Relaxed surfaces of K2Si4O9 (P-1)

Miller indices refer to the conventional cell with roughly a = 14.7 Å, b = 14.7 Å, c = 5.0 Å, alpha = 80.3°, beta = 80.3°, gamma = 88.4°. A slab's termination, or an adsorbate's site, needn't be the most stable one. Unless it was free, the lattice is the bulk crystal's, which may come from another functional.

A (010) slab (8 K, 36 O and 16 Si atoms), relaxed in r2SCAN:
60
Lattice="4.9739 0 0 -2.3824 14.5054 0 0 0 31.4523" pbc="T T F"
K -0.132 12.8 8.031
O 2.397 12.765 8.64
K 2.582 4.357 9.205
O 0.052 4.322 9.876
Si 2.205 12.692 10.203
O 0.659 13.148 10.562
O 2.437 11.185 10.787
O -1.813 13.706 11.069
Si 0.261 3.749 11.331
O 1.796 3.163 11.464
K -0.079 7.669 11.595
O 2.441 8.606 11.606
Si -0.339 13.693 11.721
O 4.265 2.507 11.766
Si 2.21 10.111 11.992
O 2.434 0.677 12.166
Si 2.788 2.224 12.348
O 0.081 4.936 12.443
O 0.671 10.296 12.564
O -0.259 12.739 13.02
O 3.157 10.584 13.264
Si -0.333 11.187 13.466
O 2.672 2.598 13.915
Si 0.277 5.387 14.004
O -0.006 6.918 14.194
K 2.516 7.922 14.43
O 1.821 5.04 14.456
Si 2.803 3.845 14.937
O -0.661 4.42 14.946
O 0.062 11.1 15.028
O 2.417 3.367 16.424
O 3.14 10.047 16.506
Si -0.324 10.623 16.515
K -0.036 6.545 17.023
O 0.658 9.427 16.997
O 2.485 7.549 17.258
Si 2.202 9.081 17.448
O -0.193 11.87 17.538
Si 2.812 3.28 17.987
O 4.296 3.883 18.189
O 2.738 1.728 18.432
O 1.808 4.172 18.888
O 2.398 9.531 19.009
Si -0.309 12.244 19.105
O 0.045 13.791 19.287
Si 0.269 4.357 19.46
Si 2.818 0.775 19.732
O -1.786 11.96 19.686
O 0.038 5.861 19.846
K 2.558 6.799 19.857
O 0.683 11.305 19.989
Si 2.218 10.719 20.121
O 4.292 0.762 20.383
O 0.042 3.283 20.665
O 1.821 1.32 20.89
Si 0.274 1.775 21.249
O 2.428 10.146 21.577
K -0.103 10.111 22.248
O 0.083 1.703 22.813
K 2.611 1.668 23.421

A (011) slab (24 K, 108 O and 48 Si atoms), relaxed in r2SCAN with the first 74 atoms held:
180
Lattice="14.724 0 0 0.4663 14.7277 0 0 0 30.4553" pbc="T T F"
O 0.298 4.079 12.113
K 5.925 3.098 12.226
O 3.206 2.023 12.296
O 8.564 2.122 12.421
Si 9.766 3.215 12.614
O 3.361 7.545 12.605
O 9.372 14.228 12.77
O 3.707 12.683 12.86
O 9.252 4.639 13.025
Si 2.847 8.969 13.016
O 4.049 10.061 13.209
O 9.407 10.161 13.334
K 6.688 9.086 13.404
O 12.315 8.104 13.517
O 10.857 2.57 13.673
Si 0.502 4.119 13.747
K 12.163 5.203 13.692
Si 4.476 11.541 13.761
O 6.037 11.711 13.777
Si 3.081 2.347 13.911
K 5.659 14.571 14.038
O 1.996 3.557 14.102
O 14.11 3.058 14.326
O 0.3 5.586 14.267
Si 9.691 13.982 14.337
O 2.011 8.876 14.434
O 2.418 0.969 14.528
O 4.497 2.688 14.495
O 10.099 12.444 14.529
Si 10.141 10.843 14.609
O 14.183 9.541 14.717
O 11.696 10.402 14.673
O 10.446 0.192 14.827
Si 12.637 9.094 14.759
K 2.893 6.125 14.885
Si 10.833 1.743 15.064
O 8.35 14.338 15.175
O 3.87 11.726 15.281
Si 0.921 9.593 15.391
K 8.861 5.211 15.571
O 1.308 11.144 15.628
O 12.295 1.795 15.738
Si 13.841 2.242 15.696
Si 1.613 0.493 15.847
O 0.058 0.934 15.782
O 9.336 10.367 15.927
O 2.122 13.619 15.927
O 9.743 2.46 16.021
O 7.257 8.648 15.96
O 12.368 8.278 16.129
Si 2.529 12.081 16.118
O 11.454 5.75 16.188
O 9.758 7.779 16.353
K 6.562 11.493 16.418
Si 8.673 8.989 16.544
Si 11.252 7.216 16.709
O 6.183 14.353 16.678
Si 7.744 14.522 16.694
K 14.315 6.132 16.764
O 0.897 8.766 16.782
O 14.163 3.231 16.938
O 2.347 1.175 17.121
K 5.066 2.25 17.051
O 7.705 1.274 17.246
Si 8.907 2.367 17.439
O 2.502 6.697 17.43
O 8.513 13.38 17.595
O 2.848 11.835 17.685
Si 1.988 8.121 17.841
O 8.392 3.791 17.85
O 3.19 9.213 18.034
K 5.829 8.238 18.23
O 8.548 9.313 18.159
O 11.456 7.256 18.343
O 2.579 2.501 7.642
O 4.147 11.9 7.88
O 5.197 1.854 8.222
Si 3.71 1.479 8.328
O 3.888 14.566 8.33
K 7.317 0.605 8.368
K 7.6 10.599 8.62
Si 4.78 13.234 8.619
K 12.914 6.263 8.683
O 6.327 13.251 8.747
O 12.887 8.851 8.802
O 11.562 3.96 8.923
Si 2.248 3.459 8.967
O 10.755 13.316 9.124
O 2.986 4.791 9.226
Si 4.13 10.852 9.154
O 5.283 9.841 9.33
O 0.696 3.449 9.508
O 2.687 10.24 9.522
O 11.357 1.242 9.598
O 12.572 11.4 9.805
O 2.943 2.001 9.85
K 3.8 7.217 9.919
Si 13.288 9.906 9.868
O 14.884 10.321 9.901
Si 11.656 2.845 10.01
Si 11.008 14.671 10.086
O 4.216 12.388 10.196
Si 11.39 12.323 10.335
O 9.033 0.469 10.439
K 10.035 5.77 10.554
Si 1.53 10.537 10.634
O 13.143 2.772 10.747
Si 14.699 3.009 10.913
O 8.146 9.882 11.044
O 10.31 11.396 11.118
O 1.774 12.075 11.139
O 2.991 14.456 11.128
Si 2.305 1.301 11.198
O 10.597 3.217 11.215
O 11.766 13.7 11.202
O 0.744 1.62 11.333
O 12.332 6.722 11.329
O 13.084 9.354 11.422
K 7.157 12.453 11.419
Si 3.129 12.893 11.375
O 10.532 8.699 11.519
O 6.634 0.477 11.725
Si 9.57 10.021 11.684
Si 8.19 0.645 11.844
Si 12.051 8.178 11.869
O 1.763 9.552 11.903
K 0.273 7.108 12.134
K 11.433 4.256 18.356
O 9.965 1.763 18.564
Si 14.394 3.154 18.589
Si 3.546 10.695 18.626
Si 2.158 1.308 18.771
O 5.098 10.869 18.798
O 1.186 2.62 18.942
O 13.336 1.997 19.034
O 14.127 4.614 19.128
Si 9.009 13.194 19.112
K 5.15 13.663 19.055
O 1.159 8.128 19.243
O 10.973 9.727 19.16
O 0.422 12.359 19.243
Si 9.406 10.045 19.296
O 1.874 14.662 19.325
O 3.575 1.449 19.432
O 9.112 11.611 19.429
O 10.407 13.951 19.372
Si 11.777 8.34 19.526
O 13.331 8.601 19.671
Si 10.156 0.777 19.847
K 1.692 5.566 19.894
O 2.686 10.87 20.019
Si 0.783 13.744 20.104
O 7.863 13.835 20.089
Si 14.803 8.5 20.433
Si 1.178 11.4 20.369
O 11.528 1.024 20.581
Si 13.127 1.43 20.584
K 8.003 3.942 20.559
O 8.83 9.271 20.648
O 14.317 14.663 20.619
O 8.958 1.089 20.916
O 11.097 7.831 20.931
O 0.375 10.098 20.867
O 8.827 6.4 21.009
Si 7.592 0.278 21.306
O 1.419 12.76 21.323
Si 9.535 7.715 21.4
O 6.392 1.231 21.52
O 14.875 7.377 21.514
O 13.553 2.474 21.652
K 13.525 5.067 21.751
K 3.986 0.845 21.92
K 4.44 10.56 22.035
O 6.551 9.288 22.22
Si 8.054 9.598 22.207
O 6.008 12.592 22.287
Si 7.538 12.541 22.396
O 8.427 11.203 22.499
O 8.397 13.885 22.531
O 9.147 8.505 22.809
